Relaxed surfaces of YMoB4 (Pbam)

Miller indices refer to the conventional cell with roughly a = 6.0 Å, b = 11.7 Å, c = 3.6 Å. A slab's termination, or an adsorbate's site, needn't be the most stable one. Unless it was free, the lattice is the bulk crystal's, which may come from another functional.

A (131) slab (80 B, 20 Mo and 20 Y atoms), relaxed in r2SCAN+rVV10:
120
Lattice="7.0193 0 0 -1.4328 14.8848 0 0 0 27.2638" pbc="T T F"
B -0.502 13.375 7.834
Mo 5.514 11.422 7.918
B 3.882 9.818 8.11
B 1.346 5.592 8.348
Y 3.74 7.121 8.34
B 2.618 4.475 8.45
Mo 0.638 3.484 8.512
B -0.612 7.684 8.503
Y 1.21 9.863 8.61
B 6.11 1.879 8.661
B 5.506 9.163 8.658
B 3.444 11.43 8.859
B 2.094 12.502 8.935
Y 4.327 14.086 8.933
B 0.076 14.605 8.923
B 0.955 7.147 9.04
Mo 6.283 5.503 9.142
Y 3.224 1.927 9.156
B 0.576 1.246 9.332
B 5.479 3.351 9.293
B 4.148 4.596 9.255
B 1.692 14.038 9.565
Mo -0.069 12.424 9.721
B 5.959 10.327 9.931
B 4.765 11.667 10.065
Mo 3.751 9.511 10.307
B 2.019 7.913 10.368
B 0.975 2.553 10.639
B -0.324 3.762 10.605
B 4.549 5.822 10.663
Mo 5.825 1.577 10.899
Y 1.902 5.197 10.857
B 2.676 14.81 10.949
B 3.619 7.273 11.066
Y -0.66 7.955 11.087
B 0.241 10.569 11.118
B 1.619 9.483 11.291
B 5.249 12.813 11.347
Mo 4.509 3.622 11.429
B 6.237 5.279 11.449
Y 2.53 12.122 11.478
Y 1.388 0 11.605
B 2.355 2.641 11.748
B 3.648 1.44 11.778
B 4.276 14.276 11.763
Mo 5.105 10.553 12.119
B -0.165 12.138 12.061
B 4.096 8.426 12.364
B 2.923 9.727 12.497
Mo 1.919 7.615 12.717
B 0.171 6.008 12.815
B 4.813 1.862 13.033
B 6.118 0.645 13.075
B 2.761 3.874 13.054
Y 0.062 3.239 13.191
Mo 2.533 14.559 13.339
Y 4.509 6.019 13.432
B 0.806 12.872 13.407
B 1.773 5.344 13.501
B 5.393 8.656 13.541
B -0.236 7.564 13.723
Y 0.648 10.201 13.831
B 3.385 10.876 13.763
Mo 2.624 1.662 13.925
B 4.351 3.348 13.857
Y 5.096 12.981 14.073
B 0.471 0.691 14.188
B 2.396 12.347 14.209
B 0.344 14.359 14.23
B 4.986 10.212 14.448
Mo 3.239 8.606 14.547
B 2.235 6.494 14.767
B 1.061 7.795 14.9
Mo 0.053 5.667 15.145
B 5.322 4.083 15.203
B 0.881 1.944 15.501
B 2.802 13.58 15.516
B 1.509 14.78 15.485
Y 5.202 1.336 15.659
Y 2.627 4.099 15.786
B 5.939 10.942 15.815
Mo 0.648 12.599 15.835
B -0.092 3.407 15.917
B 3.538 6.738 15.972
B 4.917 5.652 16.146
Y 5.817 8.266 16.177
B 1.538 8.948 16.198
B 2.481 1.41 16.315
Y 3.255 11.024 16.407
Mo -0.668 14.643 16.365
B 0.608 10.398 16.601
B 4.182 13.668 16.625
B 5.481 12.458 16.659
B 3.138 8.308 16.896
Mo 1.406 6.71 16.957
B 0.392 4.554 17.199
B 6.218 5.893 17.333
Mo 5.226 3.796 17.543
B 3.465 2.182 17.699
B 6.014 0.09 17.932
B 1.009 11.625 18.009
B -0.322 12.87 17.971
Mo 5.893 10.718 18.121
Y 1.933 14.293 18.108
B 4.202 9.073 18.224
B 5.081 1.615 18.34
Y 0.831 2.134 18.331
B 3.063 3.718 18.328
B 1.713 4.79 18.405
B -0.349 7.058 18.606
B -0.953 14.341 18.603
Y 3.947 6.357 18.654
B 5.769 8.536 18.761
B 2.539 11.745 18.814
Mo 4.519 12.736 18.752
Y 1.417 9.1 18.924
B 3.811 10.629 18.916
B 1.275 6.402 19.153
Mo -0.356 4.799 19.346
B 5.659 2.846 19.429

A (141) slab (80 B, 20 Mo and 20 Y atoms), relaxed in r2SCAN+rVV10:
120
Lattice="7.0193 0 0 0.4294 16.9936 0 0 0 25.9257" pbc="T T F"
B 2.809 14.982 7.687
B 6.086 1.318 8.22
Y 6.307 15.605 8.216
Mo 0.652 2.959 8.317
B 2.631 3.945 8.394
B 1.359 5.057 8.447
B 1.962 16.252 8.35
B 0.536 11.744 8.455
Y 3.753 6.565 8.65
Mo 1.567 13.592 8.705
B 0.582 0.617 8.819
Y 3.251 1.394 8.753
B 3.903 9.288 8.76
Mo 5.545 10.826 8.806
B 6.455 13.024 8.816
B 6.419 7.115 8.899
B 3.538 15.693 8.911
B 5.5 2.721 9.077
B 4.16 3.954 9.226
Mo 6.307 4.875 9.224
B 5.538 8.556 9.226
Y 1.232 9.253 9.175
B 0.967 6.496 9.364
B 3.439 10.726 9.781
B 2.04 11.777 9.786
Y 4.322 13.349 10.209
B 4.537 16.118 10.221
B 0.982 1.75 10.297
B 7.002 14.024 10.292
Mo 5.829 0.743 10.406
B 6.701 2.944 10.425
B 5.987 9.58 10.653
Mo 6.968 11.747 10.706
B 4.556 4.974 10.774
B 2.036 7.095 10.765
Y 1.914 4.337 10.894
Mo 3.779 8.681 10.907
B 1.657 13.287 10.925
B 6.116 15.439 10.917
Y 1.789 16.058 10.929
B 4.767 10.838 10.977
Mo 4.52 2.693 11.242
B 3.652 0.499 11.274
B 2.358 1.686 11.41
B 3.624 6.355 11.378
B 6.24 4.325 11.482
Y 6.374 7.03 11.501
B 0.254 9.653 11.846
B 1.632 8.529 11.875
B 2.651 13.827 12.337
Y 2.516 11.105 12.37
B 5.244 11.804 12.38
B 6.549 16.501 12.407
B 4.822 0.721 12.547
Mo 4.377 15.497 12.504
B 4.094 7.313 12.82
Y 0.073 2.073 12.907
B 2.764 2.713 12.889
B 0.166 4.849 12.949
Mo 5.108 9.44 12.857
B 6.853 11.054 12.977
B 4.255 13.19 13.036
Y 6.946 13.83 13.019
Mo 1.911 6.463 13.069
B 2.926 8.591 13.106
Mo 2.642 0.406 13.422
B 2.197 15.182 13.379
B 1.776 4.099 13.546
B 0.899 16.396 13.519
B 4.368 2.076 13.589
Y 4.504 4.798 13.556
B 6.766 6.251 14.08
B 5.387 7.374 14.051
Y 0.645 8.873 14.425
B 0.779 11.578 14.444
B 3.395 9.548 14.548
B 4.662 14.217 14.516
Mo 2.499 13.21 14.683
B 3.368 15.404 14.651
B 2.252 5.065 14.949
B 0.904 0.464 15.009
B 5.362 2.616 15.001
Mo 3.24 7.222 15.019
Y 5.105 11.566 15.032
Y 5.66 16.839 14.997
Mo 7.07 4.156 15.219
B 4.983 8.808 15.161
B 2.464 10.929 15.152
B 1.032 6.323 15.272
B 7.337 12.959 15.501
Mo 1.191 15.16 15.52
B 7.037 1.879 15.634
B 6.037 14.153 15.629
Y 2.698 2.554 15.717
B 2.912 16.778 15.705
B 4.979 4.126 16.14
B 3.58 5.177 16.145
B 6.052 9.407 16.562
B 1.481 7.347 16.699
Mo 0.712 11.028 16.702
B 2.86 11.95 16.7
Y 5.787 6.65 16.75
B 1.519 13.183 16.849
B 3.481 0.21 17.015
B 0.601 8.788 17.026
B 0.564 2.879 17.11
Mo 1.474 5.077 17.12
B 6.438 15.286 17.106
Mo 5.452 2.311 17.221
B 3.116 6.615 17.166
Y 3.768 14.509 17.173
Y 3.267 9.338 17.276
B 6.483 4.16 17.471
B 5.661 10.846 17.479
B 4.388 11.959 17.532
Mo 6.368 12.944 17.609
B 5.486 16.645 17.575
Y 0.712 0.298 17.71
B 0.933 14.585 17.706
B 4.21 0.922 18.239

A (231) slab (96 B, 24 Mo and 24 Y atoms), relaxed in r2SCAN+rVV10 with the first 55 atoms held:
144
Lattice="9.4066 0 0 -1.0691 13.5371 0 0 0 27.2317" pbc="T T F"
Y 7.207 4.049 11.621
Y -0.366 10.808 11.639
B 8.572 6.469 11.684
B 0.503 3.471 11.767
B 2.366 10.137 11.77
B 1.049 13.196 11.753
B 5.676 13.398 11.767
B 3.945 6.577 11.855
Mo 4.423 0.199 12.009
Mo 2.498 4.717 12.012
Mo 6.267 6.951 12.038
Mo 4.343 11.469 12.041
B 4.821 5.091 12.195
B 6.4 1.531 12.28
B 8.263 8.197 12.283
B 2.02 11.807 12.283
B 6.647 12.009 12.297
Y 9.131 0.86 12.411
B 0.194 5.199 12.366
Y 1.559 7.619 12.429
B 2.427 1.007 12.989
B 1.696 2.662 12.955
B 3.56 9.476 13.046
B 4.29 7.821 13.081
Y 4.428 2.864 13.607
Y 6.262 9.623 13.624
B 5.792 5.284 13.669
B 7.677 12.011 13.739
B 7.13 2.286 13.753
B 1.165 5.392 13.841
B -0.413 8.952 13.756
B 2.897 12.213 13.753
Mo 9.126 3.532 13.998
Mo 3.488 5.766 14.023
Mo 1.564 10.284 14.027
Mo 0.574 12.551 13.995
B 2.042 3.906 14.181
B 3.621 0.346 14.265
B 5.484 7.012 14.269
B -0.759 10.622 14.269
B 3.868 10.824 14.283
B 6.822 4.014 14.352
Y 8.186 6.434 14.414
Y 5.283 13.212 14.397
B 8.324 1.477 14.94
B 0.78 8.291 15.032
B 7.985 13.359 14.975
B 1.511 6.636 15.067
Y 1.649 1.679 15.593
Y 3.483 8.438 15.61
B 4.351 1.101 15.738
B 3.013 4.099 15.655
B 6.214 7.767 15.742
B 4.897 10.826 15.724
B 0.118 11.028 15.738
Y 3.365 6.396 7.707
B -0.007 8.871 7.879
B 7.811 2.118 7.979
B 2.751 2.209 7.951
B 6.087 5.863 7.952
Mo 7.977 7.066 8.041
B 4.46 8.76 7.957
B 8.088 12.567 8.042
Mo 1.539 0.313 8.107
Mo 0.532 2.567 8.089
B 8.577 0.618 8.218
B 0.863 7.406 8.152
Mo 2.262 9.193 8.201
B 5.692 7.578 8.337
Y 5.228 3.225 8.407
Y 7.045 9.982 8.406
B 3.629 0.884 8.525
B 2.453 3.776 8.459
B 4.248 10.299 8.563
B 7.257 5.027 9.005
B 7.949 3.427 9.079
B 0.381 10.18 9.088
B -0.258 11.804 9.126
Y 0.57 5.227 9.641
Y 2.442 11.979 9.611
B 1.928 7.582 9.681
B 4.862 0.866 9.751
B 0.129 1.048 9.792
B 3.282 4.624 9.78
B 6.728 7.781 9.847
B 5.106 11.273 9.787
Mo 7.148 1.377 9.917
Mo 7.06 12.615 9.947
Mo 5.261 5.879 10.035
Mo -0.327 8.151 10.03
B 7.604 6.289 10.208
B 9.18 2.708 10.318
B 1.646 9.379 10.328
B 4.792 12.997 10.266
B 0.021 13.2 10.321
B 2.966 6.351 10.374
Y 2.477 2.066 10.524
Y 4.322 8.766 10.564
B 5.197 2.2 10.996
B 4.489 3.843 10.969
B 7.082 9.009 11.084
B 6.339 10.648 11.067
B 7.779 4.184 15.849
Mo 6.293 2.329 16.025
Mo 0.704 4.589 16.023
Mo 8.183 9.09 16.027
Mo 7.231 11.379 15.978
B 8.665 2.697 16.194
B 5.873 9.463 16.239
B 4.051 2.857 16.343
Y 5.409 5.263 16.315
B 2.695 5.853 16.268
B 1.071 9.608 16.297
Y 2.57 12.07 16.277
B -0.24 12.694 16.264
B 5.635 0.304 16.914
B 5.245 12.21 16.904
B 8.169 5.46 17.024
B 7.46 7.099 16.999
Y 8.295 0.459 17.645
Y 0.766 7.269 17.63
B 0.275 2.932 17.718
B 3.511 6.671 17.742
B 1.648 0.045 17.818
B 2.216 9.637 17.798
B 6.76 9.83 17.777
Mo 3.728 1.227 17.898
Mo 5.459 7.964 17.94
B 5.07 3.018 18.02
Mo 7.336 3.417 18.024
Mo 4.455 10.298 18.014
B 6.322 11.484 18.072
B 5.959 1.551 18.161
B 1.515 1.748 18.154
B -0.095 4.7 18.199
B 3.288 8.328 18.178
B 7.753 8.392 18.22
Y -0.266 10.84 18.341
Y 2.647 4.115 18.378
B 2.329 11.111 18.607
B 1.671 12.57 18.556
B 4.775 5.973 18.737
B 5.509 4.475 18.801
Y 7.336 6.127 19.437

A (120) slab (96 B, 24 Mo and 24 Y atoms), relaxed in r2SCAN+rVV10:
144
Lattice="7.2308 0 0 0 16.7309 0 0 0 27.6809" pbc="T T F"
B 5.429 11.81 7.665
Y 3.673 13.646 7.962
Y 7.184 13.646 7.962
B 1.813 6.132 8.243
Y 0.006 0.725 8.29
Y 3.62 0.725 8.29
B 5.429 6.139 8.272
B 1.813 10.721 8.345
B 1.813 2.669 8.484
B 5.429 2.673 8.486
B 1.813 4.449 8.664
B 5.429 4.452 8.672
Mo 3.963 10.662 8.739
Mo 6.894 10.662 8.739
B 1.813 15.413 8.998
B 5.429 15.433 9.012
B 1.813 9.206 9.072
B 5.429 9.133 9.197
Mo 0.01 5.876 9.325
Mo 3.617 5.876 9.325
B 1.813 7.454 9.285
B 1.813 12.098 9.314
B 5.429 7.403 9.385
B 5.429 12.211 9.395
Mo 0.006 3.388 9.669
Mo 3.62 3.388 9.669
B 1.813 13.806 9.882
B 5.429 13.853 9.944
B 1.813 1.839 10.018
B 5.429 1.842 10.023
B 1.813 0.069 10.221
B 5.429 0.075 10.227
B 1.813 10.577 10.239
B 5.429 10.583 10.404
B 1.813 4.729 10.477
B 5.429 4.717 10.486
Mo 0.007 15.257 10.489
Mo 3.619 15.257 10.489
B 5.429 6.438 10.899
B 1.813 6.474 10.868
Y 0.011 8.522 11.001
Y 3.615 8.522 11.001
B 1.813 3.181 11.345
B 5.429 3.171 11.344
Y 0.003 12.309 11.43
Y 3.624 12.309 11.43
B 1.813 14.252 11.645
B 5.429 14.276 11.673
B 1.813 16.008 11.819
B 5.429 16.023 11.828
Y 0.007 1.248 12.014
Y 3.62 1.248 12.014
B 1.813 10.397 12.089
B 5.429 10.427 12.142
Y 0.006 5.033 12.392
Y 3.62 5.033 12.392
B 1.813 7.1 12.545
B 5.429 7.091 12.544
B 1.813 8.832 12.942
B 5.429 8.832 12.941
Mo 0.009 15.014 12.966
Mo 3.617 15.014 12.966
B 1.813 3.02 13.134
B 5.429 3.015 13.134
B 1.813 13.472 13.251
B 5.429 13.479 13.265
B 1.813 11.686 13.464
B 5.429 11.692 13.485
B 1.813 16.467 13.525
B 5.429 16.472 13.527
Mo 0.006 10.174 13.65
Mo 3.62 10.174 13.65
Mo 0.006 7.715 13.974
Mo 3.62 7.715 13.974
B 1.813 1.422 14.1
B 5.429 1.417 14.098
B 5.429 6.197 14.14
B 1.813 6.203 14.161
B 1.813 4.417 14.373
B 5.429 4.41 14.36
B 1.813 14.869 14.49
B 5.429 14.874 14.49
Mo 0.009 2.875 14.659
Mo 3.617 2.875 14.659
B 1.813 9.057 14.683
B 5.429 9.057 14.684
B 1.813 10.789 15.08
B 5.429 10.798 15.081
Y 0.006 12.856 15.233
Y 3.62 12.856 15.233
B 1.813 7.492 15.535
B 5.429 7.462 15.483
Y 0.007 16.641 15.61
Y 3.62 16.641 15.61
B 1.813 1.881 15.805
B 5.429 1.866 15.796
B 1.813 3.637 15.98
B 5.429 3.613 15.951
Y 0.003 5.58 16.194
Y 3.624 5.58 16.194
B 1.813 14.708 16.28
B 5.429 14.718 16.281
Y 0.011 9.367 16.624
Y 3.615 9.367 16.624
B 5.429 11.451 16.726
B 1.813 11.415 16.756
Mo 0.007 2.632 17.136
Mo 3.619 2.632 17.136
B 1.813 13.16 17.148
B 5.429 13.171 17.139
B 5.429 7.306 17.22
B 1.813 1.089 17.404
B 5.429 1.083 17.397
B 1.813 7.312 17.386
B 1.813 16.05 17.607
B 5.429 16.047 17.602
B 5.429 4.036 17.681
B 1.813 4.083 17.743
Mo 0.006 14.501 17.955
Mo 3.62 14.501 17.955
B 5.429 5.678 18.23
B 5.429 10.486 18.239
B 1.813 5.791 18.311
B 1.813 10.435 18.34
Mo 0.01 12.013 18.3
Mo 3.617 12.013 18.3
B 5.429 8.756 18.427
B 1.813 2.476 18.627
B 5.429 2.456 18.612
B 1.813 8.683 18.553
Mo 3.963 7.227 18.886
Mo 6.894 7.227 18.886
B 1.813 13.44 18.96
B 5.429 13.437 18.953
B 1.813 15.22 19.141
B 5.429 15.216 19.139
Y 0.006 0.433 19.334
Y 3.62 0.433 19.334
B 1.813 7.168 19.279
B 1.813 11.757 19.381
B 5.429 11.75 19.353
Y 3.673 4.243 19.662
Y 7.184 4.243 19.662
B 5.429 6.079 19.96

A (151) slab (96 B, 24 Mo and 24 Y atoms), relaxed in r2SCAN+rVV10 with the first 57 atoms held:
144
Lattice="7.0193 0 0 2.2916 19.3704 0 0 0 26.8424" pbc="T T F"
B 4.35 1.059 11.335
Mo 5.104 8.476 11.434
B 2.669 12.893 11.369
B 1.772 3.088 11.459
Y 4.501 3.768 11.584
B 2.922 7.589 11.581
Mo 4.388 14.524 11.749
B 6.544 15.531 11.737
B 6.847 10.043 11.754
B 4.268 12.176 12.015
B 5.243 16.709 12.005
Y 6.959 12.823 12.057
B 6.778 5.183 12.235
B 5.399 6.29 12.33
Y 7.509 18.02 12.507
B 3.18 18.667 12.549
B 2.206 14.134 12.56
B 5.329 1.43 12.811
B 7.924 15.312 12.827
Mo 3.061 16.32 12.815
B 2.235 3.884 12.983
Y 7.675 7.704 12.98
Mo 7.072 2.997 13.131
B 3.385 8.384 13.105
B 7.826 10.414 13.229
B 4.78 17.95 13.195
B 6.929 0.61 13.319
Mo 3.242 5.997 13.294
Y 2.639 1.29 13.444
B 1.06 5.11 13.441
B 4.985 7.564 13.613
Mo 2.525 12.045 13.609
B 4.682 13.052 13.597
B 2.406 9.697 13.875
Y 5.097 10.344 13.917
B 3.381 14.23 13.865
B 4.916 2.704 14.094
B 3.536 3.811 14.189
B 7.363 11.655 14.419
Y 5.647 15.541 14.367
B 8.337 16.188 14.409
B 6.061 12.833 14.687
Mo 8.218 13.841 14.675
B 5.759 18.322 14.671
B 0.373 1.405 14.843
Y 5.813 5.225 14.84
Mo 5.21 0.518 14.99
B 1.523 5.905 14.965
B 5.964 7.935 15.089
B 2.918 15.471 15.055
Mo 1.38 3.518 15.153
B 7.358 17.501 15.178
B 6.217 2.631 15.301
Y 3.068 18.181 15.304
B 3.123 5.085 15.473
Mo 7.683 9.566 15.469
B 2.82 10.573 15.457
B 6.587 17.847 7.878
Mo 5.834 0.057 8.039
B 0.759 1.02 8.226
B 6.515 2.144 8.425
B 8.004 17.183 8.359
Y 3.645 17.764 8.358
B 3.209 10.194 8.687
B 5.894 19.139 8.71
Y 1.9 3.605 8.804
B 2.285 0.944 9.019
B 4.786 9.914 8.954
B 2.016 11.17 8.951
B 4.547 4.12 9.051
Mo 4.423 1.863 9.162
B 2.117 6.365 9.247
B 5.913 8.752 9.263
Y 4.339 12.625 9.256
B 6.13 3.478 9.447
Mo 3.716 7.912 9.394
B 3.685 5.54 9.56
Mo 6.743 10.794 9.633
B 6.953 13.123 9.564
B 4.523 15.325 9.591
Y 6.399 6.202 9.671
Mo 6.223 16.867 9.776
B 1.495 12.446 9.909
B 8.435 18.022 9.907
B 6.104 14.568 10.123
Y 8.805 15.228 10.142
B 7.124 19.173 10.132
B 1.592 7.623 10.388
B 7.207 8.685 10.462
Y 7.066 1.119 10.743
B 2.681 1.768 10.704
B 4.055 16.611 10.698
B 7.187 3.896 10.938
Mo 4.947 18.809 10.887
B 2.776 17.786 10.976
B 4.126 6.367 11.104
Y 2.495 10.153 11.205
Mo 1.911 5.45 11.278
B 5.283 10.897 11.336
B 7.626 7.221 15.722
Y 3.254 7.863 15.687
B 1.518 11.745 15.726
B 3.033 0.228 15.949
B 1.67 1.345 16.043
Y 3.83 13.077 16.15
B 5.501 9.195 16.285
B 6.484 13.717 16.266
B 4.193 10.364 16.549
Mo 6.368 11.379 16.542
B 3.888 15.834 16.521
B 7.831 18.293 16.706
Y 3.959 2.808 16.767
B 6.671 3.48 16.832
B 8.088 12.998 16.926
Mo 5.639 17.401 16.869
B 4.203 5.538 16.978
B 5.514 15.004 17.04
B 4.315 0.168 17.13
Mo 6.554 1.153 17.073
Y 8.247 15.682 17.168
B 1.252 2.649 17.259
Mo 5.892 7.144 17.286
B 5.776 4.881 17.373
B 1.016 8.071 17.368
Y 1.422 5.391 17.641
B 6.708 9.275 17.648
B 3.506 17.142 17.821
B 9.135 18.162 17.916
B 3.81 6.877 18.028
Y 1.936 10.627 18.113
B 2.546 7.996 18.199
B 4.599 11.322 18.169
B 2.25 13.447 18.206
Mo 4.529 8.963 18.379
Y 2.057 0.222 18.531
B 5.987 15.818 18.579
B 4.775 0.819 18.65
B 6.118 10.564 18.657
B 3.703 12.741 18.672
Mo 3.884 15 18.66
B 6.189 0.033 18.868
Y 6.294 13.229 18.94
Mo 6.9 17.943 18.89
B 4.821 17.007 19.001

A (201) slab (80 B, 20 Mo and 20 Y atoms), relaxed in r2SCAN+rVV10:
120
Lattice="9.4066 0 0 0 11.6243 0 0 0 26.5289" pbc="T T F"
B 4.165 2.107 7.927
B 8.868 3.705 7.927
Y 6.976 1.764 8.048
Y 2.273 4.048 8.048
B 9.355 0.509 8.108
B 4.651 5.304 8.108
B 4.432 0.506 8.243
B 9.135 5.306 8.243
Mo 2.185 1.02 8.265
Mo 6.889 4.792 8.265
B 0.262 2.251 8.375
B 4.965 3.561 8.375
B 5.569 6.435 9.043
B 5.155 8.085 9.013
B 0.451 9.352 9.013
B 0.866 11.001 9.043
B 0.969 6.166 9.194
Mo 3.306 6.798 9.167
Y 8.019 7.509 9.211
Y 3.315 9.927 9.211
Mo 8.009 10.639 9.167
B 5.673 11.27 9.194
B 1.321 7.992 9.579
B 6.024 9.444 9.579
B 1.667 2.185 10.033
B 6.37 3.628 10.033
Mo 9.099 0.986 10.328
Mo 4.396 4.826 10.328
B 1.909 0.343 10.363
B 6.713 0.565 10.392
B 2.009 5.247 10.392
B 6.612 5.469 10.363
Y 4.303 1.779 10.494
Y 9.006 4.033 10.494
B 7.07 2.233 10.858
B 2.367 3.579 10.858
B 2.543 8.063 11.047
B 7.246 9.373 11.047
B 2.909 6.363 11.426
B 7.612 11.074 11.426
Mo 0.576 6.78 11.487
Mo 5.279 10.657 11.487
B 7.665 6.198 11.577
Y 5.287 7.53 11.562
Y 0.584 9.907 11.562
B 2.961 11.238 11.577
B 7.975 7.971 11.934
B 3.272 9.465 11.934
B 8.277 2.144 12.274
B 3.574 3.668 12.274
B 8.574 0.37 12.626
B 3.87 5.442 12.626
Mo 6.275 0.961 12.691
Y 1.554 1.752 12.733
Y 6.257 4.06 12.733
Mo 1.571 4.851 12.691
B 3.933 0.548 12.755
B 8.636 5.264 12.755
B 4.286 2.248 13.177
B 8.99 3.564 13.177
B 9.183 8.061 13.352
B 4.479 9.376 13.352
B 0.129 6.36 13.774
Mo 7.194 6.773 13.838
Y 2.509 7.565 13.796
Y 7.212 9.872 13.796
Mo 2.491 10.663 13.838
B 4.833 11.076 13.774
B 4.895 6.182 13.903
B 0.192 11.254 13.903
B 5.192 7.956 14.255
B 0.489 9.48 14.255
B 5.494 2.159 14.595
B 0.791 3.653 14.595
B 5.804 0.386 14.952
Mo 3.486 0.967 15.042
Y 8.182 1.717 14.967
Y 3.479 4.095 14.967
Mo 8.19 4.845 15.042
B 1.101 5.426 14.952
B 1.154 0.55 15.103
B 5.857 5.262 15.103
B 1.52 2.251 15.482
B 6.223 3.561 15.482
B 6.399 8.046 15.671
B 1.696 9.391 15.671
Y 9.166 7.591 16.035
Y 4.463 9.845 16.035
B 6.756 6.377 16.137
B 2.053 11.059 16.137
B 2.154 6.155 16.166
Mo 4.37 6.798 16.201
Mo 9.073 10.638 16.201
B 6.857 11.281 16.166
B 2.396 7.997 16.496
B 7.099 9.44 16.496
B 2.742 2.18 16.95
B 7.445 3.632 16.95
B 3.093 0.354 17.335
Y 5.45 1.697 17.318
Y 0.747 4.115 17.318
B 7.796 5.458 17.335
Mo 0.757 0.985 17.362
Mo 5.46 4.827 17.362
B 7.9 0.623 17.486
B 8.314 2.272 17.516
B 3.611 3.54 17.516
B 3.197 5.189 17.486
B 3.801 8.063 18.154
B 8.504 9.373 18.154
B 9.037 6.319 18.286
Mo 1.877 6.832 18.264
Mo 6.58 10.604 18.264
B 4.334 11.118 18.286
B 4.114 6.321 18.421
B 8.818 11.116 18.421
Y 6.493 7.577 18.481
Y 1.789 9.86 18.481
B 9.304 7.919 18.602
B 4.601 9.517 18.602

A (241) slab (96 B, 24 Mo and 24 Y atoms), relaxed in r2SCAN+rVV10 with the first 56 atoms held:
144
Lattice="9.4066 0 0 1.71 14.8555 0 0 0 26.4849" pbc="T T F"
B 9.427 11.579 11.193
B 0.503 1.749 11.336
Y 7.207 2.342 11.269
B 7.069 7.324 11.41
B 6.339 8.969 11.597
Y 10.841 13.931 11.625
B 8.11 14.613 11.585
Mo 2.498 2.951 11.746
B 8.572 4.731 11.654
B 3.945 4.815 11.838
B 4.821 3.297 11.977
Mo 6.267 5.161 12.069
B 9.601 3.382 12.161
B 2.366 8.355 12.23
Y 9.041 9.037 12.19
B 4.137 13.999 12.218
B 1.696 0.788 12.405
Y 1.559 5.771 12.546
B 8.263 6.364 12.479
B 10.456 11.389 12.622
Mo 4.343 9.639 12.677
B 5.676 11.587 12.663
Mo 3.353 11.89 12.948
B 2.02 9.941 12.962
B 6.647 10.14 13.002
B 7.13 0.309 13.145
Y 4.428 0.902 13.078
B 4.29 5.884 13.22
B 3.56 7.529 13.406
Y 8.062 12.491 13.435
B 5.331 13.173 13.394
B 5.792 3.291 13.464
Mo 9.126 1.512 13.555
B 1.165 3.376 13.648
B 2.042 1.857 13.786
Mo 3.488 3.721 13.879
B 6.822 1.942 13.97
B 8.993 6.915 14.04
Y 6.262 7.597 13.999
B 10.765 12.559 14.028
B 10.034 14.204 14.214
B 5.484 4.924 14.288
Y 8.186 4.331 14.355
B 7.677 9.949 14.431
Mo 1.564 8.199 14.486
B 2.897 10.147 14.472
B 8.648 8.501 14.771
B 3.868 8.7 14.812
Mo 9.981 10.45 14.757
Y 3.359 14.318 14.888
B 1.511 4.445 15.029
B 6.061 13.725 14.955
B 0.78 6.089 15.216
Y 5.283 11.051 15.244
B 2.551 11.734 15.204
B 3.013 1.851 15.273
Y 3.424 5.24 7.729
B 6.052 4.6 7.835
Y 5.34 1.991 8.06
Mo 7.971 5.78 8.147
B 4.501 7.552 8.247
B 9.419 7.569 8.163
B 0.893 6.094 8.257
B 5.714 6.281 8.491
Mo 2.244 7.898 8.582
Y 5.17 11.943 8.618
B 7.862 1.979 8.818
B 7.282 3.628 8.792
B 8 11.256 8.767
Y 7.095 8.65 8.888
B 4.281 9.031 8.99
Mo 9.85 12.482 9.024
B 6.568 14.334 9.028
B 11.057 14.386 9.09
B 7.552 12.854 9.283
Y 0.564 3.729 9.439
B 2.624 13.036 9.447
Mo 8.857 14.745 9.354
B 3.305 3.154 9.548
B 9.768 8.755 9.553
B 9.083 1.141 9.74
Y 2.443 0.504 9.784
B 1.939 6.08 9.805
B 9.09 10.367 9.809
Mo 5.282 4.382 9.943
B 6.74 6.275 10.016
B 7.627 4.746 10.167
Mo 9.108 6.608 10.238
B 2.979 4.771 10.326
B 5.153 0.604 10.409
B 5.106 9.799 10.387
Y 2.413 10.457 10.357
B 4.468 2.23 10.596
B 1.65 7.8 10.698
Y 4.324 7.183 10.823
Mo 7.101 11.074 10.85
B 3.813 12.851 10.78
B 8.446 13.013 10.855
B 4.783 11.392 11.129
Mo 6.129 13.347 11.123
Mo 6.336 0.081 15.405
B 7.789 1.925 15.494
B 8.667 0.394 15.646
Mo 0.753 2.311 15.688
Y 3.517 6.139 15.728
B 4.054 0.499 15.788
B 7.984 11.146 15.773
B 6.208 5.495 15.85
B 7.311 12.779 15.99
Y 5.41 2.905 16.061
B 2.695 3.515 16.105
B 4.869 8.509 16.249
B 9.52 8.706 16.312
Mo 8.23 6.807 16.399
B 5.849 7.089 16.59
B 1.112 7.252 16.631
Mo 7.268 9.135 16.745
Y 9.963 12.829 16.735
B 8.123 3.051 16.816
B 9.106 10.319 16.847
B 3.319 12.339 16.773
B 7.453 4.648 16.962
B 0.278 0.339 17.145
Y 2.475 9.629 17.071
Mo 5.405 13.467 17.199
B 5.032 0.437 17.428
B 7.614 13.826 17.376
B 3.204 13.978 17.421
Mo 7.268 0.849 17.595
B 9.173 1.946 17.601
Y 0.716 4.78 17.607
B 4.454 11.406 17.592
B 3.432 4.106 17.668
B 5.12 9.829 17.665
Y 2.644 1.413 17.914
B 2.318 7.056 17.852
Mo 5.484 5.287 18.108
B 7.585 5.819 18.204
B 6.783 7.314 18.222
B 3.234 5.718 18.252
Mo 4.417 7.572 18.341
B 5.411 1.84 18.385
B 4.558 3.19 18.479
B 6.16 8.852 18.552
